Relaxed structures from a DFT study of an adatom of Mo on the S face on free-standing monolayer MoSSe (Janus 2H)

They can include metastable forms and reference structures, such as a clean host or a free molecule. Learned potentials proposed many of the starting structures, and made any amorphous part.

A slab (Mo37S36Se36, charge -2, net moment 2 μB), relaxed in r2SCAN+rVV10:
109
Lattice="19.4219 0 0 -9.7109 16.8198 0 0 0 19" pbc="T T F"
Se 3.234 1.866 7.318
Se 6.464 1.867 7.302
Se 9.712 1.867 7.294
Se 12.959 1.867 7.302
Se 16.189 1.867 7.319
Se -1.613 4.665 7.307
Se 1.614 4.665 7.307
Se 4.85 4.664 7.302
Se 8.09 4.67 7.295
Se 11.333 4.67 7.295
Se 14.573 4.664 7.302
Se -3.234 7.476 7.291
Se 0.001 7.473 7.292
Se 3.235 7.476 7.291
Se 6.473 7.476 7.294
Se 9.712 7.479 7.296
Se 12.95 7.476 7.295
Se -4.854 10.281 7.291
Se -1.617 10.279 7.287
Se 1.618 10.279 7.287
Se 4.855 10.281 7.291
Se 8.097 10.287 7.303
Se 11.326 10.287 7.303
Se -6.477 13.09 7.308
Se -3.239 13.083 7.293
Se 0.001 13.081 7.287
Se 3.24 13.083 7.293
Se 6.479 13.091 7.308
Se 9.712 13.085 7.32
Se -4.865 15.884 7.307
Se -1.619 15.883 7.29
Se 1.62 15.883 7.291
Se 4.867 15.884 7.308
Se 0 1.846 7.373
Se -8.114 15.896 7.376
Se 8.118 15.898 7.379
Mo 3.268 0.012 9.013
Mo 16.155 0.013 9.014
Mo 1.645 2.824 9.013
Mo 4.857 2.804 9.003
Mo 8.094 2.801 8.985
Mo 11.329 2.801 8.985
Mo 14.565 2.804 9.004
Mo 17.777 2.824 9.014
Mo -3.234 5.621 8.988
Mo 0.001 5.621 8.996
Mo 3.235 5.62 8.988
Mo 6.473 5.608 8.985
Mo 9.711 5.606 8.983
Mo 12.95 5.609 8.985
Mo -4.85 8.412 8.982
Mo -1.616 8.417 8.98
Mo 1.617 8.417 8.98
Mo 4.852 8.412 8.981
Mo 8.09 8.409 8.985
Mo 11.333 8.409 8.985
Mo -6.46 11.209 8.989
Mo -3.229 11.212 8.98
Mo 0.001 11.213 8.978
Mo 3.231 11.212 8.98
Mo 6.462 11.209 8.989
Mo 9.712 11.21 9.004
Mo -4.843 14.009 8.997
Mo -1.613 14.011 8.98
Mo 1.615 14.011 8.98
Mo 4.844 14.009 8.997
Mo 8.089 13.981 9.016
Mo 11.335 13.981 9.015
Mo -3.226 16.81 8.988
Mo 0.001 16.814 8.981
Mo 3.227 16.81 8.988
Mo 0.004 0.005 9.06
S 3.25 1.876 10.543
S 6.483 1.863 10.511
S 9.711 1.863 10.504
S 12.94 1.863 10.512
S 16.172 1.877 10.544
S -1.624 4.702 10.522
S 1.626 4.702 10.522
S 4.855 4.682 10.511
S 8.093 4.671 10.505
S 11.33 4.672 10.505
S 14.568 4.682 10.512
S -3.233 7.488 10.508
S 0.001 7.49 10.509
S 3.234 7.488 10.508
S 6.47 7.477 10.505
S 9.711 7.475 10.505
S 12.953 7.477 10.505
S -4.842 10.275 10.508
S -1.613 10.281 10.505
S 1.615 10.281 10.505
S 4.843 10.275 10.508
S 8.084 10.273 10.512
S 11.339 10.273 10.512
S -6.45 13.061 10.524
S -3.223 13.075 10.509
S 0.001 13.077 10.505
S 3.225 13.075 10.509
S 6.452 13.061 10.524
S 9.712 13.065 10.545
S -4.826 15.876 10.522
S -1.609 15.876 10.508
S 1.61 15.876 10.508
S 4.827 15.876 10.523
S 0 2.029 10.73
S -7.953 15.803 10.732
S 7.952 15.803 10.734
Mo 0 -0.001 11.713

A slab (Mo37S36Se36, charge -2, net moment 2 μB), relaxed in r2SCAN+rVV10:
109
Lattice="19.4219 0 0 -9.7109 16.8198 0 0 0 19" pbc="T T F"
Se 3.232 1.851 7.407
Se 6.472 1.855 7.376
Se 9.716 1.855 7.377
Se 12.957 1.852 7.412
Se 1.602 4.669 7.408
Se 4.847 4.665 7.365
Se 8.094 4.665 7.355
Se 11.34 4.664 7.367
Se 14.585 4.668 7.411
Se -3.226 7.458 7.406
Se -0.01 7.459 7.404
Se 3.225 7.478 7.37
Se 6.47 7.476 7.351
Se 9.717 7.475 7.352
Se 12.962 7.477 7.372
Se -4.848 10.284 7.388
Se -1.618 10.277 7.396
Se 1.612 10.284 7.386
Se 4.845 10.286 7.368
Se 8.093 10.286 7.361
Se 11.341 10.285 7.371
Se -6.484 13.103 7.407
Se -3.239 13.085 7.398
Se 0.003 13.085 7.398
Se 3.248 13.102 7.405
Se 6.465 13.095 7.404
Se 9.724 13.093 7.403
Se -4.879 15.885 7.411
Se -1.618 15.878 7.393
Se 1.642 15.885 7.411
Se -0.023 1.853 7.521
Se 16.212 1.851 7.529
Se -1.619 4.626 7.481
Se -8.136 15.91 7.486
Se 4.898 15.911 7.486
Se 8.093 15.907 7.512
Mo 6.476 5.607 9.043
Mo 9.71 5.607 9.044
Mo 4.854 8.409 9.049
Mo 8.093 8.406 9.04
Mo 3.258 0.012 9.129
Mo 12.927 0.009 9.13
Mo 1.673 2.825 9.108
Mo 4.871 2.805 9.071
Mo 8.094 2.801 9.056
Mo 11.316 2.805 9.073
Mo 14.517 2.827 9.113
Mo 0.014 5.624 9.123
Mo 3.246 5.619 9.067
Mo 12.94 5.618 9.07
Mo 16.171 5.624 9.126
Mo -4.852 8.416 9.077
Mo -1.617 8.418 9.094
Mo 1.617 8.415 9.075
Mo 11.332 8.409 9.051
Mo -6.467 11.214 9.077
Mo -3.234 11.215 9.084
Mo -0.002 11.215 9.083
Mo 3.232 11.214 9.075
Mo 6.468 11.196 9.064
Mo 9.717 11.196 9.065
Mo -4.849 14.011 9.098
Mo -1.618 14.013 9.087
Mo 1.614 14.011 9.097
Mo 4.852 13.994 9.123
Mo 8.097 13.956 9.1
Mo 11.331 13.992 9.124
Mo -3.235 16.813 9.081
Mo -0.002 16.814 9.082
Mo 16.238 0.01 9.238
Mo 19.36 0.025 9.24
Mo 17.811 2.778 9.23
S 3.294 1.89 10.63
S 6.489 1.873 10.59
S 9.697 1.873 10.591
S 12.893 1.888 10.632
S 1.663 4.71 10.622
S 4.874 4.684 10.579
S 8.093 4.678 10.567
S 11.312 4.684 10.582
S 14.524 4.711 10.627
S -3.242 7.502 10.623
S 0.008 7.501 10.622
S 3.249 7.486 10.585
S 6.478 7.473 10.564
S 9.707 7.473 10.565
S 12.938 7.486 10.587
S -4.855 10.28 10.603
S -1.617 10.287 10.612
S 1.62 10.279 10.601
S 4.853 10.263 10.583
S 8.092 10.255 10.575
S 11.333 10.263 10.585
S 6.466 13.02 10.62
S 9.721 13.019 10.623
S -6.458 13.064 10.625
S -3.229 13.076 10.615
S -0.006 13.076 10.614
S 3.222 13.063 10.624
S -4.833 15.878 10.627
S -1.618 15.883 10.607
S 1.596 15.876 10.627
S -1.617 4.71 10.666
S -8.075 15.873 10.658
S 4.834 15.868 10.662
S 0.173 1.988 10.875
S 16.011 1.982 10.881
S 8.086 15.662 10.878
Mo 17.806 0.924 11.649

A slab (Mo37S36Se36, charge -2, net moment 4 μB), relaxed in r2SCAN+rVV10:
109
Lattice="19.4219 0 0 -9.7109 16.8198 0 0 0 19" pbc="T T F"
Se 6.473 1.861 7.347
Se 9.715 1.86 7.348
Se 4.849 4.667 7.341
Se 8.094 4.667 7.331
Se 11.338 4.667 7.342
Se 3.23 7.476 7.343
Se 6.472 7.475 7.329
Se 9.715 7.475 7.33
Se 12.957 7.475 7.345
Se 4.85 10.282 7.342
Se 8.093 10.286 7.339
Se 11.336 10.282 7.344
Se 3.235 1.855 7.38
Se 12.953 1.855 7.382
Se -1.619 4.634 7.438
Se 1.605 4.672 7.38
Se 14.581 4.672 7.382
Se -3.231 7.461 7.37
Se -0.006 7.461 7.37
Se -4.852 10.282 7.352
Se -1.618 10.276 7.357
Se 1.615 10.281 7.351
Se -6.483 13.096 7.37
Se -3.24 13.084 7.358
Se 0.003 13.085 7.358
Se 3.246 13.096 7.37
Se 6.465 13.09 7.377
Se 9.722 13.089 7.377
Se -8.13 15.909 7.443
Se -4.872 15.887 7.371
Se -1.619 15.881 7.354
Se 1.635 15.887 7.371
Se 4.89 15.908 7.44
Se -0.014 1.86 7.502
Se 16.205 1.857 7.509
Se 8.093 15.892 7.491
Mo 4.871 2.806 9.042
Mo 8.093 2.803 9.028
Mo 11.317 2.806 9.044
Mo 3.245 5.617 9.041
Mo 6.477 5.606 9.019
Mo 9.709 5.607 9.018
Mo 12.94 5.616 9.043
Mo -4.854 8.416 9.041
Mo 1.62 8.416 9.041
Mo 4.855 8.409 9.023
Mo 8.094 8.407 9.019
Mo 11.33 8.409 9.025
Mo -6.47 11.212 9.043
Mo -3.235 11.213 9.044
Mo -0.002 11.214 9.042
Mo 3.234 11.209 9.042
Mo 6.467 11.198 9.038
Mo 9.718 11.197 9.038
Mo -1.618 14.015 9.046
Mo -3.234 16.814 9.044
Mo -0.003 16.813 9.044
Mo 3.258 0 9.089
Mo 1.671 2.828 9.083
Mo 14.516 2.829 9.084
Mo -3.243 5.625 9.088
Mo 0.007 5.623 9.086
Mo -1.619 8.417 9.056
Mo -8.083 14 9.085
Mo -4.85 14.014 9.055
Mo 1.613 14.015 9.055
Mo 4.847 14.002 9.084
Mo 8.094 13.955 9.081
Mo 3.216 16.818 9.09
Mo -1.61 2.825 9.189
Mo 6.479 16.798 9.186
Mo 9.699 16.812 9.185
S 8.094 4.677 10.54
S 6.477 7.473 10.538
S 9.709 7.472 10.539
S 8.093 10.26 10.549
S 3.294 1.881 10.593
S 6.488 1.87 10.557
S 9.698 1.869 10.557
S 12.895 1.88 10.594
S -1.616 4.732 10.64
S 1.654 4.713 10.589
S 4.872 4.682 10.552
S 11.312 4.682 10.553
S 14.532 4.712 10.592
S -3.243 7.505 10.584
S 0.007 7.504 10.582
S 3.248 7.488 10.554
S 12.94 7.488 10.556
S -4.853 10.28 10.564
S -1.617 10.288 10.568
S 1.617 10.28 10.563
S 4.852 10.262 10.554
S 11.334 10.263 10.555
S 6.455 13.027 10.588
S 9.731 13.025 10.59
S -6.453 13.066 10.583
S -3.231 13.077 10.568
S -0.005 13.076 10.568
S 3.218 13.064 10.581
S -8.056 15.861 10.632
S -4.829 15.874 10.586
S -1.618 15.884 10.566
S 1.591 15.874 10.586
S 4.814 15.856 10.636
S 0.158 1.973 10.79
S 16.026 1.968 10.797
S 8.088 15.694 10.778
Mo 17.804 0.932 11.671

A slab (Mo37S36Se36, charge -2, net moment 6 μB), relaxed in r2SCAN+rVV10:
109
Lattice="19.4219 0 0 -9.7109 16.8198 0 0 0 19" pbc="T T F"
Se 3.236 1.868 7.107
Se 6.471 1.869 7.09
Se 9.711 1.868 7.079
Se 12.95 1.869 7.09
Se 16.186 1.867 7.107
Se -1.618 4.662 7.106
Se 1.618 4.662 7.106
Se 4.855 4.669 7.09
Se 8.092 4.671 7.08
Se 11.33 4.671 7.08
Se 14.567 4.669 7.09
Se -3.236 7.473 7.085
Se 0 7.469 7.088
Se 3.236 7.473 7.085
Se 6.474 7.475 7.079
Se 9.711 7.476 7.08
Se 12.948 7.475 7.079
Se -4.856 10.28 7.085
Se -1.619 10.278 7.082
Se 1.619 10.278 7.082
Se 4.857 10.28 7.085
Se 8.094 10.28 7.09
Se 11.328 10.28 7.09
Se -6.481 13.087 7.106
Se -3.242 13.084 7.088
Se 0 13.082 7.082
Se 3.242 13.084 7.088
Se 6.482 13.087 7.106
Se 9.711 13.083 7.107
Se -4.864 15.889 7.106
Se -1.62 15.885 7.086
Se 1.621 15.885 7.085
Se 4.864 15.889 7.106
Se 0 1.848 7.162
Se -8.11 15.895 7.162
Se 8.11 15.895 7.162
Mo 3.258 0.018 8.811
Mo 6.481 0.001 8.78
Mo 9.711 0.003 8.77
Mo 12.941 0.001 8.78
Mo 16.165 0.018 8.811
Mo 1.645 2.811 8.811
Mo 4.861 2.806 8.785
Mo 8.098 2.803 8.77
Mo 11.324 2.803 8.77
Mo 14.561 2.806 8.784
Mo 17.777 2.811 8.81
Mo -3.242 5.612 8.78
Mo 0 5.613 8.788
Mo 3.242 5.611 8.78
Mo 6.477 5.611 8.77
Mo 9.711 5.606 8.766
Mo 12.945 5.611 8.77
Mo -1.615 8.41 8.771
Mo 1.616 8.41 8.772
Mo 4.859 8.407 8.77
Mo 8.09 8.404 8.77
Mo 11.332 8.404 8.77
Mo 14.563 8.407 8.77
Mo -6.471 11.206 8.78
Mo -3.234 11.215 8.771
Mo 0 11.213 8.769
Mo 3.235 11.215 8.772
Mo 6.472 11.206 8.78
Mo 9.711 11.206 8.784
Mo -4.849 14.012 8.788
Mo -1.619 14.013 8.772
Mo 1.619 14.013 8.772
Mo 4.85 14.012 8.788
Mo 8.098 13.989 8.81
Mo 11.324 13.989 8.81
Mo 0 0 8.869
S 3.264 1.884 10.328
S 6.487 1.873 10.296
S 9.711 1.869 10.29
S 12.935 1.873 10.296
S 16.158 1.883 10.328
S -1.627 4.697 10.311
S 1.628 4.697 10.311
S 4.866 4.68 10.296
S 8.096 4.673 10.286
S 11.327 4.673 10.286
S 14.556 4.68 10.296
S -3.239 7.483 10.291
S 0 7.485 10.296
S 3.239 7.483 10.291
S 6.474 7.475 10.29
S 9.711 7.471 10.286
S 12.948 7.475 10.29
S -4.849 10.272 10.291
S -1.616 10.279 10.289
S 1.617 10.279 10.289
S 4.85 10.272 10.291
S 8.09 10.265 10.296
S 11.332 10.265 10.296
S -6.456 13.061 10.311
S -3.228 13.076 10.296
S 0 13.079 10.289
S 3.228 13.076 10.296
S 6.457 13.061 10.311
S 9.711 13.051 10.327
S -4.829 15.88 10.311
S -1.61 15.882 10.291
S 1.611 15.883 10.291
S 4.829 15.88 10.311
S -0.001 1.944 10.379
S -8.027 15.846 10.379
S 8.028 15.847 10.379
Mo 0.001 0 11.921

A slab (Mo37S36Se36, charge -2, net moment 2 μB), relaxed in HSE06:
109
Lattice="19.289 0 0 -9.6445 16.7047 0 0 0 19" pbc="T T F"
Se 6.43 1.857 7.226
Se 9.644 1.858 7.214
Se 12.858 1.857 7.226
Se 4.822 4.637 7.237
Se 8.037 4.645 7.223
Se 11.252 4.646 7.222
Se 14.466 4.639 7.236
Se -3.214 7.416 7.229
Se 0.001 7.405 7.235
Se 3.215 7.415 7.23
Se 6.433 7.43 7.229
Se 9.644 7.436 7.231
Se 12.856 7.431 7.228
Se -4.824 10.208 7.229
Se -1.607 10.198 7.221
Se 1.609 10.198 7.222
Se 4.826 10.208 7.23
Se 11.246 10.227 7.25
Se -3.217 12.987 7.225
Se 0.001 12.984 7.214
Se 3.219 12.988 7.225
Se -4.819 15.773 7.238
Se -1.605 15.772 7.214
Se 1.606 15.772 7.214
Se 4.82 15.773 7.237
Se 3.219 1.858 7.257
Se 16.068 1.86 7.255
Se -1.603 4.614 7.253
Se 1.604 4.612 7.255
Se 8.044 10.227 7.251
Se -6.44 13.003 7.262
Se 6.442 13.004 7.263
Se 9.645 13.015 7.287
Se -8.038 15.791 7.328
Se 8.041 15.795 7.33
Se -0.001 1.78 7.366
Mo 9.645 -0.002 8.891
Mo 15.996 0.029 8.948
Mo 4.84 2.784 8.923
Mo 8.045 2.784 8.9
Mo 11.244 2.784 8.899
Mo 14.448 2.786 8.922
Mo -3.212 5.572 8.918
Mo 0 5.563 8.93
Mo 3.212 5.571 8.919
Mo 6.435 5.575 8.908
Mo 9.644 5.572 8.902
Mo 12.854 5.575 8.907
Mo -4.821 8.35 8.906
Mo -1.605 8.347 8.907
Mo 1.606 8.347 8.907
Mo 4.822 8.35 8.907
Mo 8.036 8.355 8.915
Mo 11.254 8.355 8.915
Mo -6.414 11.131 8.925
Mo -3.207 11.132 8.905
Mo 0.001 11.13 8.896
Mo 3.209 11.132 8.905
Mo 6.416 11.132 8.925
Mo 9.645 11.144 8.945
Mo -4.8 13.913 8.924
Mo -1.601 13.913 8.897
Mo 1.603 13.913 8.897
Mo 4.803 13.915 8.924
Mo -3.196 16.697 8.906
Mo 3.197 16.698 8.906
Mo 3.292 0.025 8.95
Mo 1.667 2.795 8.961
Mo 17.619 2.798 8.96
Mo -8.016 13.893 8.982
Mo 8.02 13.894 8.982
Mo 9.65 16.608 9.057
S 6.455 1.853 10.42
S 9.645 1.85 10.409
S 12.834 1.853 10.42
S 4.835 4.649 10.425
S 8.043 4.64 10.414
S 11.246 4.641 10.414
S 14.454 4.651 10.424
S -3.216 7.43 10.423
S 0 7.428 10.426
S 3.216 7.43 10.423
S 6.427 7.426 10.422
S 9.645 7.421 10.422
S 12.862 7.426 10.421
S -4.804 10.196 10.425
S -1.6 10.205 10.415
S 1.601 10.206 10.415
S 4.806 10.197 10.425
S 8.029 10.202 10.438
S 11.262 10.202 10.438
S -3.191 12.982 10.422
S 0.001 12.983 10.41
S 3.194 12.983 10.422
S -4.761 15.764 10.446
S -1.589 15.769 10.411
S 1.59 15.769 10.411
S 4.763 15.766 10.445
S -0.002 1.917 10.521
S 3.268 1.872 10.463
S 16.02 1.874 10.462
S -1.619 4.663 10.452
S 1.618 4.662 10.452
S -6.382 12.963 10.455
S 6.385 12.965 10.454
S 9.645 12.976 10.48
S -7.834 15.699 10.611
S 7.843 15.707 10.602
Mo 9.651 16.573 11.786

A slab (Mo37S36Se36), relaxed in r2SCAN+rVV10:
109
Lattice="19.4219 0 0 -9.7109 16.8198 0 0 0 19" pbc="T T F"
Se -1.605 4.758 6.807
Se -8.01 15.854 6.807
Se -0.032 1.85 6.875
Se 3.189 1.884 6.936
Se 6.453 1.876 6.949
Se 12.942 1.881 6.949
Se 16.138 1.86 6.868
Se 1.608 4.622 6.936
Se 11.309 4.665 6.939
Se 14.547 4.665 6.902
Se -3.24 7.505 6.885
Se 0.019 7.492 6.909
Se 3.233 7.453 6.949
Se 9.691 7.463 6.937
Se 12.935 7.472 6.911
Se -4.849 10.282 6.9
Se -1.601 10.294 6.91
Se 1.635 10.284 6.938
Se 8.077 10.264 6.938
Se 11.32 10.269 6.911
Se -6.449 13.064 6.886
Se -3.214 13.088 6.91
Se 0.02 13.093 6.935
Se 3.25 13.084 6.95
Se 6.481 13.07 6.948
Se 9.696 13.068 6.902
Se 8.061 15.848 6.867
Se -4.831 15.893 6.909
Se -1.606 15.896 6.938
Se 4.854 15.884 6.942
Se 9.701 1.873 6.954
Se 4.835 4.66 6.955
Se 8.071 4.665 6.955
Se 6.458 7.46 6.954
Se 4.855 10.267 6.954
Se 1.627 15.895 6.95
Mo 17.744 2.871 8.479
Mo 9.74 16.734 8.478
Mo 6.475 -0.002 8.625
Mo 9.716 0.004 8.64
Mo 12.961 0.011 8.638
Mo 16.208 0.013 8.6
Mo 1.516 2.743 8.624
Mo 4.818 2.793 8.637
Mo 8.076 2.8 8.644
Mo 11.325 2.808 8.641
Mo 14.585 2.818 8.613
Mo -3.239 5.624 8.553
Mo -0.007 5.608 8.582
Mo 3.209 5.579 8.637
Mo 6.455 5.595 8.648
Mo 9.7 5.603 8.636
Mo 12.943 5.608 8.608
Mo -4.856 8.415 8.59
Mo -1.617 8.419 8.589
Mo 1.618 8.411 8.625
Mo 4.845 8.396 8.644
Mo 8.084 8.402 8.636
Mo 11.324 8.406 8.609
Mo -6.47 11.209 8.59
Mo -3.23 11.216 8.596
Mo 0.008 11.219 8.619
Mo 3.243 11.215 8.64
Mo 6.476 11.206 8.641
Mo 9.71 11.208 8.608
Mo -8.078 14.005 8.553
Mo -4.846 14.013 8.589
Mo -1.609 14.02 8.619
Mo 1.631 14.023 8.636
Mo 4.872 14.022 8.638
Mo 8.115 14.024 8.613
Mo -6.476 16.812 8.582
S 3.153 1.838 10.134
S 12.969 1.888 10.15
S 1.55 4.614 10.134
S -1.626 4.677 10.064
S 14.586 4.696 10.111
S -3.236 7.473 10.102
S -0.012 7.469 10.119
S 12.954 7.481 10.123
S -4.853 10.28 10.114
S -1.621 10.278 10.125
S 11.338 10.28 10.123
S -6.475 13.084 10.102
S -3.239 13.08 10.125
S 0.003 13.084 10.147
S 6.502 13.089 10.149
S 9.742 13.086 10.111
S -8.092 15.876 10.064
S -4.867 15.877 10.119
S 4.885 15.901 10.143
S 6.445 1.858 10.159
S 9.704 1.871 10.165
S 16.282 1.857 10.177
S 4.823 4.653 10.167
S 8.081 4.668 10.167
S 11.333 4.682 10.153
S 3.214 7.455 10.158
S 6.465 7.467 10.167
S 9.714 7.476 10.15
S 1.615 10.279 10.151
S 4.855 10.271 10.164
S 8.103 10.276 10.152
S 3.25 13.088 10.161
S -1.62 15.881 10.151
S 1.631 15.893 10.161
S 8.131 15.973 10.175
Mo -0.694 1.466 10.438
S 0.33 2.06 12.193

A slab (Mo37S36Se36), relaxed in HSE06:
109
Lattice="19.289 0 0 -9.6445 16.7047 0 0 0 19" pbc="T T F"
Se -1.593 4.724 6.808
Se -7.957 15.746 6.808
Se -0.032 1.837 6.883
Se 3.162 1.874 6.941
Se 6.407 1.864 6.946
Se 9.634 1.861 6.949
Se 12.855 1.868 6.946
Se 16.029 1.851 6.867
Se 1.597 4.585 6.941
Se 8.016 4.634 6.949
Se 11.232 4.633 6.932
Se 14.447 4.632 6.899
Se 0.02 7.44 6.905
Se 3.211 7.399 6.946
Se 6.414 7.408 6.949
Se 9.624 7.412 6.93
Se 12.847 7.421 6.904
Se -3.217 7.454 6.878
Se -4.815 10.212 6.892
Se -1.589 10.224 6.902
Se 1.625 10.213 6.932
Se 4.822 10.196 6.949
Se 8.022 10.194 6.932
Se 11.243 10.199 6.904
Se -6.404 12.975 6.879
Se -3.192 13 6.902
Se 0.021 13.004 6.928
Se 3.23 12.995 6.945
Se 6.438 12.982 6.946
Se 9.629 12.979 6.899
Se 8.01 15.739 6.867
Se -4.798 15.785 6.905
Se -1.594 15.788 6.932
Se 1.618 15.787 6.945
Se 4.825 15.778 6.942
Se 4.801 4.628 6.954
Mo 17.621 2.854 8.476
Mo -3.219 5.589 8.541
Mo -8.021 13.906 8.541
Mo 9.675 16.616 8.475
Mo 9.65 0.004 8.626
Mo 12.873 0.012 8.627
Mo 16.101 0.015 8.592
Mo 1.503 2.723 8.625
Mo 4.785 2.774 8.629
Mo 8.021 2.782 8.631
Mo 11.247 2.79 8.628
Mo 14.485 2.801 8.604
Mo 3.188 5.54 8.629
Mo -0.009 5.572 8.573
Mo 6.412 5.557 8.636
Mo 9.634 5.565 8.621
Mo 12.854 5.571 8.594
Mo 4.812 8.339 8.631
Mo 8.029 8.344 8.621
Mo 11.247 8.349 8.593
Mo -4.823 8.358 8.573
Mo -1.606 8.362 8.574
Mo 1.607 8.354 8.612
Mo -6.424 11.132 8.574
Mo -3.208 11.14 8.58
Mo 0.008 11.142 8.603
Mo 3.222 11.139 8.626
Mo 6.433 11.129 8.628
Mo 9.644 11.13 8.594
Mo -4.812 13.916 8.575
Mo -1.598 13.924 8.603
Mo 1.621 13.928 8.622
Mo 4.84 13.926 8.626
Mo 8.061 13.927 8.604
Mo -6.43 16.695 8.573
Mo -3.213 16.703 8.612
S -1.618 4.653 10.049
S -8.032 15.761 10.049
S 3.135 1.821 10.121
S 6.403 1.845 10.14
S 9.638 1.858 10.144
S 12.878 1.876 10.131
S 1.537 4.587 10.121
S 8.028 4.637 10.146
S 11.256 4.652 10.132
S 14.485 4.669 10.092
S -3.214 7.426 10.08
S -0.013 7.422 10.1
S 3.192 7.406 10.14
S 6.422 7.417 10.146
S 9.648 7.426 10.128
S 12.866 7.432 10.1
S -4.819 10.21 10.091
S -1.61 10.208 10.102
S 1.603 10.21 10.13
S 4.821 10.201 10.144
S 8.049 10.205 10.132
S 11.262 10.209 10.1
S -6.428 12.991 10.08
S -3.216 12.989 10.102
S 0.003 12.994 10.125
S 3.227 12.998 10.141
S 6.457 12.998 10.131
S 9.679 12.993 10.092
S -4.831 15.766 10.1
S -1.608 15.772 10.13
S 1.619 15.784 10.141
S 4.853 15.794 10.125
S 16.169 1.848 10.159
S 4.793 4.623 10.151
S 8.078 15.862 10.159
Mo -0.683 1.46 10.434
S 0.315 2.037 12.192

A slab (Mo37S36Se36, charge +1, net moment 5 μB), relaxed in HSE06:
109
Lattice="19.289 0 0 -9.6445 16.7047 0 0 0 19" pbc="T T F"
Se 3.213 1.855 7.113
Se 6.426 1.858 7.086
Se 9.644 1.858 7.074
Se 12.862 1.857 7.086
Se 16.075 1.855 7.113
Se -1.61 4.631 7.1
Se 1.608 4.631 7.1
Se 4.822 4.636 7.086
Se 8.036 4.64 7.074
Se 11.251 4.64 7.074
Se 14.466 4.636 7.086
Se -3.217 7.421 7.076
Se -0.001 7.417 7.08
Se 3.216 7.421 7.076
Se 6.431 7.423 7.074
Se 9.644 7.424 7.075
Se 12.857 7.423 7.074
Se -4.826 10.208 7.076
Se -1.609 10.207 7.071
Se 1.608 10.207 7.071
Se 4.825 10.208 7.076
Se 8.04 10.21 7.086
Se 11.248 10.209 7.086
Se -6.439 12.995 7.099
Se -3.221 12.995 7.079
Se 0 12.994 7.071
Se 3.22 12.996 7.079
Se 6.438 12.995 7.099
Se 9.644 12.993 7.113
Se -4.83 15.782 7.099
Se -1.61 15.779 7.076
Se 1.609 15.779 7.076
Se 4.829 15.782 7.099
Se -0.001 1.839 7.165
Se -8.052 15.785 7.165
Se 8.051 15.785 7.165
Mo 3.237 0.008 8.808
Mo 6.437 0 8.77
Mo 9.644 0.001 8.757
Mo 12.851 0 8.77
Mo 16.051 0.008 8.808
Mo 1.626 2.799 8.808
Mo 4.83 2.789 8.781
Mo 8.04 2.786 8.761
Mo 11.248 2.786 8.761
Mo 14.458 2.788 8.781
Mo 17.662 2.798 8.808
Mo -0.001 5.57 8.776
Mo 3.219 5.574 8.77
Mo 6.432 5.569 8.761
Mo 9.644 5.568 8.757
Mo 12.855 5.569 8.761
Mo 16.069 5.574 8.77
Mo 8.037 8.348 8.761
Mo 11.251 8.348 8.761
Mo -1.609 8.353 8.757
Mo 1.608 8.353 8.757
Mo 4.823 8.351 8.758
Mo 14.465 8.351 8.758
Mo -6.427 11.129 8.77
Mo -3.215 11.135 8.757
Mo 0 11.136 8.753
Mo 3.214 11.135 8.757
Mo 6.426 11.129 8.77
Mo 9.644 11.126 8.781
Mo -4.82 13.919 8.776
Mo -1.607 13.92 8.757
Mo 1.606 13.92 8.757
Mo 4.819 13.919 8.776
Mo 8.033 13.896 8.808
Mo 11.255 13.896 8.808
Mo -0.001 -0.001 8.864
S 3.241 1.871 10.314
S 6.445 1.858 10.286
S 9.644 1.856 10.276
S 12.843 1.858 10.286
S 16.047 1.871 10.314
S 8.04 4.642 10.276
S 11.247 4.642 10.276
S -1.62 4.671 10.3
S 1.619 4.671 10.3
S 4.832 4.652 10.286
S 14.456 4.652 10.286
S -3.218 7.434 10.278
S 0 7.435 10.279
S 3.217 7.434 10.278
S 6.429 7.424 10.276
S 9.644 7.419 10.276
S 12.859 7.424 10.276
S -4.815 10.201 10.278
S -1.606 10.209 10.271
S 1.605 10.209 10.271
S 4.814 10.201 10.277
S 8.031 10.193 10.286
S 11.257 10.193 10.286
S -6.408 12.966 10.3
S -3.205 12.986 10.279
S -0.001 12.99 10.271
S 3.204 12.986 10.279
S 6.407 12.966 10.3
S 9.644 12.961 10.314
S -4.789 15.771 10.3
S -1.598 15.774 10.277
S 1.597 15.773 10.277
S 4.788 15.77 10.3
S -0.001 1.942 10.357
S -7.962 15.733 10.357
S 7.962 15.733 10.357
Mo -0.001 0 11.929
